Relaxed structures from a DFT study of Te on O's site in Ga2O3 (C2/m)

They can include metastable forms and reference structures, such as a clean host or a free molecule. Learned potentials proposed many of the starting structures, and made any amorphous part.

A periodic cell (Ga68O101Te), relaxed in HSE06:
170
Lattice="-3.3507 -4.5598 -11.2842 -1.3888 -12.1593 5.641 -10.8679 6.0797 -5.6454" pbc="T T T"
Ga -13.724 1.516 -15.829
Ga -13.511 -1.526 -15.243
Te -12.55 1.513 -13.698
O -13.066 -4.618 -13.488
O -13.101 -1.628 -13.457
Ga -10.187 -3.044 -12.938
Ga -10.187 0.005 -12.924
O -9.191 -4.564 -12.658
O -9.197 -1.529 -12.645
Ga -13.418 -6.119 -12.32
Ga -13.412 -3.129 -12.326
Ga -13.496 -0.184 -12.157
O -11.516 -6.092 -11.654
O -5.379 -4.557 -11.668
O -11.522 -3.076 -11.632
O -11.458 -0.098 -11.517
O -13.564 -7.619 -10.923
O -7.442 -6.067 -10.927
O -13.578 -4.583 -10.92
O -7.451 -3.052 -10.929
O -13.59 -1.578 -10.859
Ga -11.6 -10.64 -10.303
Ga -11.645 -7.579 -10.275
Ga -5.613 -3.015 -10.252
Ga -5.609 -6.11 -10.238
Ga -11.675 -4.557 -10.236
Ga -11.642 -1.527 -10.183
Ga -11.689 1.52 -10.175
O -9.729 -7.578 -9.955
O -3.716 -6.158 -10.032
O -9.763 -4.555 -9.91
O -9.741 -1.531 -9.859
O -9.775 1.516 -9.873
Ga -8.778 -9.108 -9.623
Ga -8.775 -6.067 -9.623
Ga -8.769 -3.048 -9.607
Ga -8.773 0.003 -9.606
O -11.828 -12.195 -9.135
O -11.835 -9.084 -9.142
O -5.924 -7.623 -9.074
O -12.009 -6.074 -9.093
O -5.874 -4.56 -9.093
O -12.01 -3.046 -9.066
O -5.928 -1.502 -9.085
O -12.028 -0.008 -9.023
O -12.022 3.058 -9.031
O -8.342 -12.157 -7.857
O -8.301 -6.078 -7.86
O -8.331 -9.12 -7.85
O -8.295 -3.041 -7.84
O -8.319 0.009 -7.828
Ga -5.45 -10.671 -7.298
Ga -11.572 -9.122 -7.294
Ga -5.463 -7.641 -7.306
Ga -11.565 -6.076 -7.317
Ga -5.431 -4.564 -7.314
Ga -11.553 -3.041 -7.295
Ga -5.473 -1.484 -7.314
Ga -11.554 0.006 -7.265
Ga -11.556 3.057 -7.266
O -4.458 -12.189 -7.01
O -10.574 -10.638 -6.985
O -4.466 -9.154 -6.997
O -10.577 -7.592 -7.018
O -4.489 -6.113 -7.002
O -10.563 -4.561 -7.024
O -4.496 -3.009 -7.008
O -10.568 -1.522 -6.996
O -10.574 1.532 -6.98
O -10.564 4.595 -7.034
Ga -8.682 -13.67 -6.709
Ga -8.678 -10.64 -6.692
Ga -8.67 -7.6 -6.706
Ga -8.651 -4.561 -6.702
Ga -8.663 -1.516 -6.685
Ga -8.671 1.528 -6.668
Ga -2.637 -2.865 -6.53
O -6.812 -13.664 -6.031
O -6.794 -10.648 -6.007
O -6.792 -7.615 -6.009
O -12.904 -6.052 -6.021
O -6.767 -4.559 -6.014
O -6.787 -1.505 -5.995
O -6.782 1.528 -6.003
O -12.844 -9.032 -5.889
O -8.843 -12.158 -5.282
O -8.84 -9.117 -5.286
O -8.813 -6.071 -5.323
O -8.823 -3.039 -5.287
O -8.834 0.004 -5.266
O -8.822 3.058 -5.266
O -2.702 -4.564 -5.188
O -2.725 -1.474 -5.234
Ga -6.956 -12.151 -4.609
Ga -6.961 -9.121 -4.605
Ga -13.033 -7.597 -4.579
Ga -6.937 -6.08 -4.618
Ga -6.939 -3.039 -4.608
Ga -6.952 -0.002 -4.582
Ga -6.913 3.014 -4.619
O -5.107 -15.128 -4.405
O -5.045 -12.16 -4.276
O -5.053 -9.126 -4.269
O -5.032 -6.086 -4.272
O -11.154 -4.55 -4.293
O -5.03 -3.044 -4.267
O -11.165 -1.521 -4.271
O -5.039 0 -4.262
O -11.163 1.515 -4.254
O -11.136 -7.582 -4.248
Ga -4.042 -13.677 -3.975
Ga -4.061 -10.641 -3.987
Ga -10.177 -9.121 -3.992
Ga -10.15 -6.063 -4.044
Ga -10.169 -3.032 -4.003
Ga -10.177 -0.004 -3.974
Ga -4.081 -7.614 -3.935
Ga -4.057 -4.567 -3.933
Ga -4.074 -1.518 -3.944
O -7.282 -7.595 -3.46
O -7.27 -4.559 -3.461
O -7.303 -10.635 -3.444
O -7.281 -1.528 -3.438
O -7.282 1.513 -3.431
O -9.633 -6.074 -2.306
O -3.626 -13.581 -2.191
O -3.58 -10.592 -2.223
O -9.706 -9.132 -2.217
O -3.579 -7.588 -2.187
O -3.589 -4.566 -2.176
O -9.705 -3.041 -2.23
O -3.579 -1.518 -2.191
O -3.582 1.515 -2.209
Ga -6.841 -10.619 -1.673
Ga -6.806 -7.589 -1.695
Ga -6.796 -4.558 -1.695
Ga -6.826 -1.522 -1.666
O -5.858 -12.135 -1.37
O -5.833 -9.112 -1.399
O -5.817 -6.078 -1.404
O -11.956 -4.589 -1.413
O -5.823 -3.034 -1.395
Ga -3.931 -12.08 -1.062
Ga -10 -7.587 -1.142
Ga -10.002 -4.576 -1.142
Ga -3.932 0.003 -1.051
Ga -3.928 -9.097 -1.042
Ga -3.921 -6.076 -1.018
Ga -3.924 -3.047 -1.04
O -2.031 -9.115 -0.362
O -8.142 -7.596 -0.409
O -8.138 -4.557 -0.412
O -2.058 -3.057 -0.361
O -2.033 -6.084 -0.336
O -10.181 -6.077 0.149
O -4.088 -10.631 0.343
O -4.083 -7.608 0.364
O -4.084 -4.562 0.369
Ga -2.189 -10.628 1.013
Ga -2.205 -7.606 1.059
Ga -2.202 -4.574 1.055
O -6.382 -9.149 1.33
O -6.362 -6.079 1.313
Ga -5.414 -10.656 1.656
Ga -5.436 -7.616 1.654
O -2.569 -12.148 2.159
O -2.546 -9.134 2.203
O -2.553 -6.094 2.215
Ga -2.124 -12.159 3.91
Ga -2.096 -9.147 3.983

A periodic cell (Ga68O101Te, charge +1, net moment 1 μB), relaxed in HSE06:
170
Lattice="-3.3507 -4.5598 -11.2842 -1.3888 -12.1593 5.641 -10.8679 6.0797 -5.6454" pbc="T T T"
Ga -13.502 1.524 -15.265
O -13.054 -4.569 -13.497
O -13.079 -1.516 -13.496
O -13.07 1.517 -13.49
Ga -10.183 -3.073 -12.935
Ga -10.181 -0.032 -12.941
O -9.194 -4.619 -12.664
O -9.194 -1.555 -12.65
Ga -13.405 -3.036 -12.353
Ga -13.424 -6.077 -12.333
Ga -13.399 -0.001 -12.328
O -11.5 -6.082 -11.662
O -5.356 -4.564 -11.672
O -11.551 -3.027 -11.668
O -11.523 -0.007 -11.647
O -7.4 -6.081 -11.166
O -13.588 -7.597 -10.927
O -13.587 -4.579 -10.931
O -7.442 -3.079 -10.92
O -13.579 -1.518 -10.927
Ga -9.085 -6.087 -10.446
Ga -5.463 -6.084 -10.322
Ga -5.553 -3.04 -10.26
Ga -11.675 -10.656 -10.235
Ga -11.766 -7.64 -10.225
Ga -11.765 -4.53 -10.233
Ga -11.691 -1.511 -10.246
Ga -11.689 1.52 -10.245
O -9.868 -7.675 -10.025
O -9.87 -4.495 -10.038
O -3.6 -6.08 -9.935
O -9.782 -1.526 -9.914
O -9.785 1.512 -9.911
Ga -8.779 -9.116 -9.599
Ga -8.789 -3.049 -9.617
Ga -8.798 -0.007 -9.629
O -12.027 -12.173 -9.072
O -12.051 -9.151 -9.067
O -5.813 -7.577 -9.082
O -12.021 -6.084 -9.089
O -5.828 -4.59 -9.087
O -12.062 -3.019 -9.077
O -5.894 -1.533 -9.089
O -12.041 0.007 -9.085
O -12.009 3.047 -9.097
Te -7.946 -6.087 -8.212
O -8.316 0.049 -7.865
O -8.32 -12.223 -7.848
O -8.353 -9.226 -7.814
O -8.363 -2.942 -7.834
Ga -5.455 -10.653 -7.297
Ga -11.561 -9.152 -7.305
Ga -5.404 -7.617 -7.258
Ga -11.556 -6.086 -7.316
Ga -5.395 -4.541 -7.27
Ga -11.583 -3.016 -7.31
Ga -5.439 -1.507 -7.318
Ga -11.586 0.015 -7.311
Ga -11.537 3.046 -7.331
O -4.458 -12.168 -7.018
O -10.582 -10.675 -6.998
O -4.443 -9.146 -7.009
O -10.566 -7.618 -7.028
O -4.446 -6.079 -6.983
O -10.584 -4.545 -7.033
O -4.432 -3.015 -7.017
O -10.596 -1.498 -7.009
O -10.577 1.522 -7.025
O -10.557 4.561 -7.029
Ga -8.677 -13.722 -6.68
Ga -8.667 -10.738 -6.688
Ga -2.514 -3.033 -6.707
Ga -8.675 -1.432 -6.707
Ga -8.669 1.544 -6.685
Ga -8.704 -7.801 -6.506
Ga -8.724 -4.369 -6.532
O -6.784 -13.705 -6.008
O -6.783 -10.671 -5.989
O -12.898 -9.126 -6.013
O -12.887 -6.078 -6.018
O -6.778 -1.497 -6.024
O -6.771 1.526 -6.003
O -6.734 -7.674 -5.92
O -6.733 -4.496 -5.939
O -8.836 -12.189 -5.278
O -2.701 -4.552 -5.286
O -2.673 -1.512 -5.326
O -8.839 0.023 -5.299
O -8.82 3.034 -5.275
O -8.835 -9.18 -5.207
O -8.815 -6.08 -5.248
O -8.845 -2.991 -5.235
Ga -6.945 -12.168 -4.592
Ga -13.057 -7.596 -4.615
Ga -6.905 -3.032 -4.599
Ga -6.932 0.024 -4.641
Ga -6.941 3.034 -4.58
Ga -6.904 -9.138 -4.539
Ga -6.938 -6.078 -4.54
O -5.033 -15.211 -4.278
O -5.038 -12.166 -4.272
O -11.145 -7.602 -4.29
O -5.029 -6.084 -4.25
O -11.145 -4.556 -4.284
O -5.013 -3.03 -4.26
O -11.172 -1.509 -4.265
O -5.03 0.005 -4.285
O -11.16 1.518 -4.275
O -5.006 -9.127 -4.24
Ga -4.021 -1.508 -4.061
Ga -4.065 -13.687 -3.984
Ga -4.047 -10.655 -3.97
Ga -4.028 -7.599 -3.963
Ga -10.172 -6.081 -3.965
Ga -4.04 -4.564 -3.996
Ga -10.171 0.002 -3.988
Ga -10.162 3.03 -3.986
Ga -10.205 -9.134 -3.937
Ga -10.201 -3.024 -3.947
O -7.326 -1.505 -3.516
O -7.269 -10.654 -3.421
O -7.282 -7.603 -3.4
O -7.269 -4.536 -3.407
O -7.277 1.503 -3.432
O -3.493 -1.522 -2.324
O -3.563 -13.678 -2.228
O -3.565 -10.64 -2.206
O -9.709 -9.107 -2.188
O -3.583 -7.589 -2.188
O -9.715 -6.083 -2.201
O -3.582 -4.57 -2.218
O -9.7 -3.03 -2.194
O -3.58 1.511 -2.233
Ga -6.916 -1.518 -1.778
Ga -6.811 -10.637 -1.65
Ga -6.814 -7.589 -1.632
Ga -6.822 -4.535 -1.628
O -5.823 -12.159 -1.378
O -5.828 -9.115 -1.363
O -11.953 -4.552 -1.386
O -5.843 -2.977 -1.369
O -5.836 -6.058 -1.349
Ga -3.864 -3.029 -1.16
Ga -3.864 -0.023 -1.165
Ga -3.906 -12.161 -1.067
Ga -10.05 -4.568 -1.055
Ga -3.92 -9.118 -1.047
Ga -10.042 -7.592 -1.03
Ga -3.934 -6.075 -1.026
O -2.039 -9.112 -0.357
O -2.049 -6.064 -0.356
O -8.192 -4.578 -0.369
O -2.009 -3.037 -0.384
O -8.16 -7.6 -0.346
O -4.08 -10.642 0.351
O -4.092 -7.595 0.371
O -10.213 -6.083 0.361
O -4.089 -4.526 0.376
Ga -2.194 -10.636 1.034
Ga -2.204 -4.571 1.037
Ga -2.214 -7.597 1.056
O -6.421 -9.12 1.367
O -6.418 -6.081 1.387
Ga -5.429 -10.634 1.63
Ga -5.434 -7.603 1.666
O -2.518 -12.156 2.187
O -2.538 -9.125 2.201
O -2.556 -6.075 2.212
Ga -2.048 -12.157 3.954
Ga -2.097 -9.126 3.977

A periodic cell (Ga68O101Te, charge +3, net moment 1 μB), relaxed in HSE06:
170
Lattice="-3.3507 -4.5598 -11.2842 -1.3888 -12.1593 5.641 -10.8679 6.0797 -5.6454" pbc="T T T"
Ga -13.98 1.503 -16.463
Ga -13.533 -1.503 -15.257
Te -12.58 1.398 -14.117
O -13.05 -4.591 -13.504
O -13.082 -1.527 -13.462
Ga -10.221 -3.024 -12.976
O -9.225 -4.54 -12.687
O -9.189 -1.519 -12.707
Ga -10.107 0.025 -12.741
Ga -13.418 -6.103 -12.341
Ga -13.398 -3.101 -12.341
Ga -13.475 -0.149 -12.1
O -11.536 -6.1 -11.663
O -11.533 -3.033 -11.651
O -5.32 -4.555 -11.632
O -11.519 -0.012 -11.546
O -13.577 -7.656 -10.942
O -7.469 -6.065 -10.926
O -13.572 -4.578 -10.936
O -7.461 -3.058 -10.939
O -13.58 -1.56 -10.843
Ga -11.706 -7.567 -10.273
Ga -5.648 -6.127 -10.191
Ga -11.697 -4.556 -10.247
Ga -5.63 -3.016 -10.202
Ga -11.667 -1.534 -10.163
Ga -11.664 1.523 -10.156
O -3.73 -6.107 -9.979
O -9.804 -7.62 -9.91
O -9.793 -4.568 -9.935
O -9.758 -1.518 -9.93
O -9.757 1.512 -9.899
Ga -8.769 -9.111 -9.612
Ga -8.824 -6.09 -9.63
Ga -8.805 -3.055 -9.629
Ga -8.754 -0.009 -9.614
O -12.044 -9.147 -9.08
O -5.923 -7.633 -9.052
O -12.048 -6.082 -9.099
O -5.944 -4.57 -9.084
O -12.02 -3.051 -9.066
O -5.923 -1.512 -9.063
O -11.996 3.081 -9.059
O -12.041 0.01 -9.034
O -12.308 -11.794 -8.819
O -8.312 -6.081 -7.877
O -8.322 -3.041 -7.867
O -8.323 -12.156 -7.845
O -8.318 -9.116 -7.844
O -8.329 -0.004 -7.844
Ga -5.433 -13.714 -7.282
Ga -5.423 -10.662 -7.296
Ga -11.513 -9.082 -7.281
Ga -5.423 -7.626 -7.293
Ga -11.563 -6.058 -7.338
Ga -5.45 -4.581 -7.325
Ga -11.553 -3.032 -7.295
Ga -5.426 -1.539 -7.304
Ga -11.565 0.018 -7.264
Ga -11.576 3.085 -7.266
O -4.401 -3.082 -7.067
O -4.448 -12.194 -7.003
O -10.543 -10.602 -6.963
O -4.433 -9.14 -7.001
O -10.561 -7.567 -7.02
O -4.421 -6.083 -7.042
O -10.57 -4.555 -7.02
O -10.574 -1.507 -7.02
O -10.588 1.561 -6.998
O -10.632 4.691 -6.97
Ga -8.648 -13.674 -6.703
Ga -8.621 -10.631 -6.682
Ga -8.632 -7.588 -6.708
Ga -8.65 -4.561 -6.72
Ga -8.663 -1.532 -6.703
Ga -8.694 1.499 -6.709
Ga -2.611 -2.892 -6.443
O -12.916 -6.082 -6.056
O -6.784 1.498 -6.061
O -6.789 -13.684 -6.003
O -6.761 -10.65 -6
O -12.905 -9.106 -5.993
O -6.756 -7.6 -6.001
O -6.761 -4.556 -6.02
O -6.766 -1.533 -6.012
O -8.831 -12.171 -5.292
O -8.809 -9.107 -5.282
O -8.798 -6.076 -5.33
O -2.709 -4.541 -5.28
O -8.824 -3.044 -5.304
O -8.829 0.009 -5.292
O -8.81 3.105 -5.263
O -2.724 -1.471 -5.224
Ga -6.921 2.914 -4.762
Ga -6.929 -12.168 -4.604
Ga -6.935 -9.124 -4.595
Ga -13.027 -7.594 -4.642
Ga -6.931 -6.084 -4.608
Ga -6.937 -3.043 -4.62
Ga -6.962 -0.03 -4.598
O -5.105 -15.228 -4.306
O -5.021 -12.203 -4.252
O -5.036 -9.145 -4.256
O -11.152 -7.6 -4.271
O -5.013 -6.084 -4.289
O -11.173 -4.564 -4.282
O -5.01 -3.015 -4.294
O -11.163 -1.512 -4.286
O -5.056 0.031 -4.265
O -11.153 1.53 -4.262
Ga -10.155 -6.072 -4.081
Ga -4.047 -13.744 -3.981
Ga -4.045 -10.669 -3.994
Ga -10.155 -9.125 -4.007
Ga -4.069 -4.551 -3.955
Ga -10.182 -3.034 -4.035
Ga -10.171 0.002 -3.99
Ga -4.083 -7.624 -3.924
Ga -4.08 -1.478 -3.926
O -7.292 -10.652 -3.454
O -7.243 -4.556 -3.459
O -7.313 1.545 -3.475
O -7.258 -7.6 -3.432
O -7.29 -1.533 -3.45
O -9.612 -6.089 -2.342
O -9.735 -3.046 -2.25
O -3.613 -13.729 -2.183
O -3.588 -10.627 -2.219
O -9.73 -9.119 -2.214
O -3.604 -7.595 -2.171
O -3.598 -4.553 -2.196
O -3.552 -1.478 -2.178
O -3.564 1.51 -2.208
Ga -6.803 -10.664 -1.702
Ga -6.782 -7.6 -1.671
Ga -6.76 -4.541 -1.702
Ga -6.849 -1.513 -1.674
O -5.829 -12.18 -1.37
O -5.82 -3.008 -1.386
O -5.853 -9.136 -1.344
O -5.831 -6.076 -1.34
O -12.014 -4.679 -1.329
Ga -9.988 -7.578 -1.173
Ga -9.982 -4.575 -1.196
Ga -3.924 -12.123 -1.08
Ga -3.936 -9.116 -1.041
Ga -3.914 -6.071 -1.019
Ga -3.922 -3.034 -1.044
Ga -3.991 0.015 -1.026
O -2.039 -9.113 -0.364
O -8.124 -4.547 -0.406
O -2.066 -3.044 -0.354
O -8.121 -7.605 -0.304
O -2.043 -6.072 -0.337
O -10.18 -6.078 0.082
O -4.117 -10.605 0.343
O -4.09 -7.606 0.385
O -4.097 -4.559 0.371
Ga -8.226 -6.006 0.887
Ga -2.201 -10.596 0.971
Ga -2.206 -7.601 1.076
Ga -2.202 -4.577 1.062
O -6.485 -9.088 1.422
O -6.427 -6.083 1.419
Ga -5.444 -10.615 1.659
Ga -5.418 -7.599 1.671
O -2.624 -12.141 2.051
O -2.521 -9.145 2.222
O -2.544 -6.088 2.222
Ga -2.296 -12.144 3.768

A periodic cell (Ga68O101Te, charge +4), relaxed in HSE06:
170
Lattice="-3.3507 -4.5598 -11.2842 -1.3888 -12.1593 5.641 -10.8679 6.0797 -5.6454" pbc="T T T"
Ga -13.513 1.528 -15.265
O -13.034 -4.594 -13.472
O -13.047 -1.526 -13.492
O -13.047 1.528 -13.498
Ga -10.193 -3.093 -12.928
Ga -10.175 -0.035 -12.941
O -9.286 -4.731 -12.63
O -9.211 -1.574 -12.647
Ga -13.62 -6.045 -12.333
Ga -13.396 -3.03 -12.345
Ga -13.366 0.007 -12.336
O -5.336 -4.548 -11.71
O -11.536 -3.077 -11.634
O -11.511 -0.02 -11.645
O -11.263 -6.167 -11.499
O -7.415 -6.046 -11.154
Ga -9.3 -5.951 -11.002
O -13.658 -7.546 -10.944
O -13.577 -4.625 -10.937
O -7.46 -3.102 -10.946
O -13.576 -1.546 -10.946
Ga -5.462 -5.977 -10.37
Ga -5.575 -3.007 -10.266
Ga -11.645 -10.635 -10.231
Ga -11.911 -7.603 -10.218
Ga -11.75 -4.516 -10.165
Ga -11.672 -1.522 -10.248
Ga -11.682 1.522 -10.238
O -3.646 -6.09 -9.872
O -9.833 -4.569 -9.905
O -9.767 -1.563 -9.886
O -9.785 1.509 -9.897
Ga -8.615 -9.197 -9.564
O -9.203 -7.354 -9.641
Ga -8.769 -3.091 -9.602
Ga -8.805 -0.02 -9.632
O -12.003 -12.141 -9.074
O -11.928 -9.086 -9.079
O -12.018 -6.106 -9.07
O -5.845 -4.546 -9.113
O -12.074 -3.022 -9.056
O -5.92 -1.521 -9.094
O -12.034 -0.008 -9.102
O -12.006 3.046 -9.069
O -6.298 -7.231 -8.835
Te -7.991 -6.288 -8.517
O -8.325 -12.214 -7.857
O -8.335 0.025 -7.862
O -8.287 -9.214 -7.775
O -8.368 -3.078 -7.802
Ga -5.552 -10.597 -7.352
Ga -11.526 -0.018 -7.358
Ga -11.548 -9.15 -7.279
Ga -11.578 -6.119 -7.29
Ga -5.375 -4.525 -7.326
Ga -11.568 -3.048 -7.3
Ga -5.436 -1.504 -7.335
Ga -11.516 3.058 -7.311
O -4.573 -12.129 -7.072
O -4.468 -9.121 -7.089
Ga -5.396 -7.576 -7.122
O -10.55 -4.601 -7.068
O -10.576 -10.673 -7.005
O -10.555 -7.619 -7.017
O -4.419 -6.058 -7.008
O -4.433 -3.011 -7.012
O -10.57 -1.539 -7.003
O -10.593 1.518 -6.981
O -10.548 4.577 -6.984
Ga -8.704 -13.72 -6.691
Ga -8.68 -10.735 -6.67
Ga -2.509 -3.031 -6.701
Ga -8.667 -1.467 -6.727
Ga -8.673 1.538 -6.687
Ga -8.722 -7.763 -6.475
Ga -8.791 -4.38 -6.421
O -6.823 -4.613 -6.091
O -6.792 -1.533 -6.057
O -6.82 -13.711 -6.015
O -6.808 -10.646 -5.985
O -12.892 -9.12 -6.004
O -12.898 -6.079 -6.009
O -6.78 1.53 -6.005
O -6.78 -7.61 -5.906
O -8.852 -12.189 -5.286
O -8.846 -6.041 -5.289
O -2.687 -4.553 -5.289
O -2.679 -1.52 -5.321
O -8.855 0.038 -5.301
O -8.818 3.051 -5.259
O -8.848 -9.155 -5.196
O -8.858 -2.982 -5.203
Ga -6.904 -3.039 -4.677
Ga -6.942 0.051 -4.678
Ga -6.975 -12.153 -4.596
Ga -13.067 -7.6 -4.6
Ga -6.947 3.046 -4.565
Ga -6.939 -9.141 -4.518
Ga -6.931 -6.087 -4.537
O -5.053 -15.216 -4.295
O -5.07 -12.156 -4.296
O -5.023 -9.123 -4.301
O -11.149 -7.59 -4.271
O -5.023 -6.086 -4.281
O -11.139 -4.525 -4.279
O -5.041 -3.048 -4.284
O -5.055 -0.013 -4.278
O -11.193 -1.484 -4.239
O -11.204 1.545 -4.216
Ga -4.039 -1.522 -4.073
Ga -4.136 -13.68 -3.965
Ga -4.075 -10.653 -3.98
Ga -4.027 -7.61 -3.983
Ga -10.192 -6.063 -3.954
Ga -4.032 -4.567 -4.012
Ga -10.169 0.018 -3.979
Ga -10.148 3.043 -3.975
Ga -10.214 -9.131 -3.923
Ga -10.213 -2.99 -3.905
O -7.388 -1.511 -3.619
O -7.297 -10.652 -3.417
O -7.306 -7.589 -3.401
O -7.246 -4.514 -3.439
O -7.274 1.493 -3.422
O -3.515 -1.543 -2.323
O -3.629 1.504 -2.252
O -3.563 -13.68 -2.235
O -3.572 -10.649 -2.226
O -9.722 -9.101 -2.172
O -3.595 -7.609 -2.214
O -9.698 -6.044 -2.194
O -3.609 -4.553 -2.221
O -9.658 -2.953 -2.149
Ga -7.109 -1.58 -1.912
Ga -6.819 -10.636 -1.652
Ga -6.822 -7.59 -1.635
Ga -6.826 -4.533 -1.642
O -5.832 -12.159 -1.379
O -5.835 -9.113 -1.386
O -5.847 -6.048 -1.37
O -11.945 -4.506 -1.412
O -5.901 -2.926 -1.277
Ga -3.81 -0.017 -1.192
Ga -3.918 -12.162 -1.068
Ga -3.928 -9.135 -1.065
Ga -3.946 -6.106 -1.087
Ga -3.856 -3.025 -1.144
Ga -10.025 -7.578 -1.024
Ga -10.059 -4.546 -1.045
O -2.033 -9.133 -0.364
O -2.027 -6.119 -0.435
O -8.159 -7.564 -0.341
O -8.158 -4.491 -0.326
O -1.992 -3.031 -0.293
O -4.094 -10.649 0.334
O -4.094 -7.593 0.342
O -4.032 -4.529 0.336
O -10.202 -6.034 0.374
Ga -2.133 -4.698 0.837
Ga -2.207 -10.642 1.026
Ga -2.23 -7.632 1.036
O -6.43 -9.116 1.349
O -6.37 -6.042 1.368
Ga -5.451 -10.642 1.601
Ga -5.429 -7.613 1.653
O -2.605 -6.035 2.14
O -2.518 -12.15 2.189
O -2.579 -9.132 2.182
Ga -2.004 -12.134 3.936
Ga -2.166 -9.125 3.957

A periodic cell (Ga68O101Te, charge +5, net moment 1 μB), relaxed in HSE06:
170
Lattice="-3.3507 -4.5598 -11.2842 -1.3888 -12.1593 5.641 -10.8679 6.0797 -5.6454" pbc="T T T"
Ga -13.433 -1.537 -15.232
Ga -13.438 1.549 -15.234
O -13.021 -4.577 -13.464
O -13.009 -1.538 -13.468
O -13.038 1.522 -13.462
Ga -10.198 -3.061 -12.914
Ga -10.146 -0.012 -12.933
O -9.28 -4.692 -12.643
O -9.189 -1.557 -12.607
Ga -13.495 -6.072 -12.292
Ga -13.4 -3.032 -12.318
Ga -13.335 -0.012 -12.316
O -11.433 -6.105 -11.644
O -5.336 -4.587 -11.631
O -11.527 -3.045 -11.615
O -11.476 -0.018 -11.623
O -7.498 -6.063 -11.055
Ga -9.411 -6.147 -10.96
O -13.606 -7.588 -10.925
O -13.607 -4.585 -10.932
O -7.429 -3.16 -10.947
O -13.562 -1.535 -10.928
Ga -5.252 -6.124 -10.461
Ga -5.535 -2.972 -10.369
Ga -11.65 -10.643 -10.231
Ga -11.773 -7.659 -10.168
Ga -11.8 -4.533 -10.179
Ga -11.674 -1.527 -10.231
Ga -11.654 1.506 -10.241
O -9.892 -4.647 -9.997
O -9.824 -7.571 -9.883
O -9.756 1.471 -9.878
O -3.536 -6.08 -9.845
O -9.738 -1.599 -9.809
Ga -8.849 -3.166 -9.745
Ga -8.779 -9.063 -9.607
Ga -8.757 -0.049 -9.598
O -12.003 -12.149 -9.061
O -12.106 -6.098 -9.09
O -12.069 -3.023 -9.059
O -5.945 -1.573 -9.129
O -12.016 -0.014 -9.083
O -11.996 3.035 -9.093
O -12.054 -9.155 -9.046
O -6.079 -7.31 -9.022
O -5.933 -4.754 -8.976
Te -7.566 -5.769 -8.677
O -8.178 -3.859 -8.098
O -8.309 -12.169 -7.871
O -8.319 -9.074 -7.819
O -8.322 0.006 -7.811
Ga -5.455 -1.518 -7.369
Ga -11.493 3.027 -7.352
Ga -5.489 -10.624 -7.327
Ga -11.535 -9.134 -7.294
Ga -11.602 -6.103 -7.337
Ga -11.604 -3.036 -7.302
Ga -11.54 -0.015 -7.328
Ga -5.407 -7.598 -7.244
O -4.491 -12.14 -7.053
O -4.455 -9.121 -7.071
O -10.526 -7.58 -7.062
O -10.602 -4.576 -7.071
Ga -5.288 -4.552 -7.109
O -10.545 -10.647 -6.998
O -4.388 -6.105 -6.981
O -4.417 -3.003 -7.024
O -10.529 -1.553 -7.041
O -10.566 1.503 -6.983
O -10.568 4.562 -6.973
Ga -8.678 -13.678 -6.74
Ga -8.654 -10.686 -6.706
Ga -2.478 -3.024 -6.688
Ga -8.654 1.578 -6.683
Ga -8.742 -7.781 -6.463
Ga -8.731 -1.311 -6.498
Ga -8.868 -4.457 -6.385
O -6.799 -13.705 -6.056
O -6.843 -1.605 -6.126
O -6.803 -10.63 -6.006
O -12.864 -9.114 -6
O -6.824 -7.55 -6.025
O -12.898 -6.08 -6.016
O -6.78 -4.584 -5.978
O -6.766 1.517 -5.997
O -8.832 -12.2 -5.289
O -8.866 -6.072 -5.35
O -2.674 -4.556 -5.283
O -8.89 -2.959 -5.302
O -2.673 -1.52 -5.301
O -8.793 3.045 -5.266
O -8.834 -9.17 -5.2
O -8.863 0.099 -5.224
Ga -6.876 -3.047 -4.678
Ga -6.975 -12.155 -4.602
Ga -13.054 -7.6 -4.617
Ga -6.899 -6.072 -4.551
Ga -6.907 0.101 -4.632
Ga -6.916 3.07 -4.57
Ga -6.935 -9.146 -4.531
O -5.076 -12.181 -4.295
O -5.038 -9.116 -4.31
O -11.135 -7.613 -4.295
O -5.008 -6.075 -4.28
O -11.125 -4.534 -4.311
O -5.011 -3.044 -4.271
O -11.181 -1.472 -4.286
O -5.032 -0.01 -4.268
O -5.077 -15.244 -4.237
O -11.22 1.584 -4.213
Ga -4.091 -13.692 -3.976
Ga -4.097 -10.658 -3.981
Ga -4.027 -7.61 -3.987
Ga -10.208 -6.08 -3.955
Ga -4.001 -4.567 -3.99
Ga -4.014 -1.518 -4.031
Ga -10.207 -9.155 -3.928
Ga -10.229 -2.986 -3.923
Ga -10.227 0.051 -3.925
O -7.371 -1.498 -3.668
O -7.297 -10.661 -3.421
O -7.293 -7.58 -3.444
O -7.286 -4.507 -3.445
O -7.253 1.53 -3.41
O -3.536 -1.533 -2.252
O -3.578 -13.682 -2.224
O -3.606 -10.646 -2.223
O -9.71 -9.089 -2.18
O -3.597 -7.604 -2.215
O -9.711 -6.058 -2.207
O -3.602 -4.559 -2.206
O -9.672 -2.985 -2.188
O -3.605 1.501 -2.233
Ga -7.112 -1.496 -1.946
Ga -6.81 -10.64 -1.655
Ga -6.827 -7.574 -1.658
Ga -6.854 -4.515 -1.649
O -5.854 -12.18 -1.381
O -5.848 -9.104 -1.393
O -5.854 -6.03 -1.388
O -11.951 -4.529 -1.377
O -5.93 -2.885 -1.328
Ga -3.93 -12.165 -1.067
Ga -3.942 -9.127 -1.068
Ga -3.953 -6.104 -1.076
Ga -3.882 -3.052 -1.127
Ga -3.898 -0.009 -1.149
Ga -10.029 -7.569 -1.021
Ga -10.043 -4.544 -1.041
O -2.049 -9.113 -0.365
O -2.037 -6.08 -0.399
O -1.989 -3.049 -0.368
O -8.152 -7.577 -0.349
O -8.179 -4.538 -0.347
O -4.091 -10.646 0.335
O -4.096 -7.574 0.336
O -10.198 -6.058 0.359
O -4.082 -4.474 0.357
Ga -2.205 -4.641 0.934
Ga -2.205 -10.642 1.014
Ga -2.234 -7.607 1.033
O -6.407 -9.104 1.369
O -6.394 -6.035 1.382
Ga -5.429 -10.631 1.619
Ga -5.429 -7.573 1.638
O -2.504 -12.154 2.191
O -2.545 -9.126 2.175
O -2.584 -6.047 2.174
Ga -2.017 -12.144 3.943
Ga -2.099 -9.113 3.941
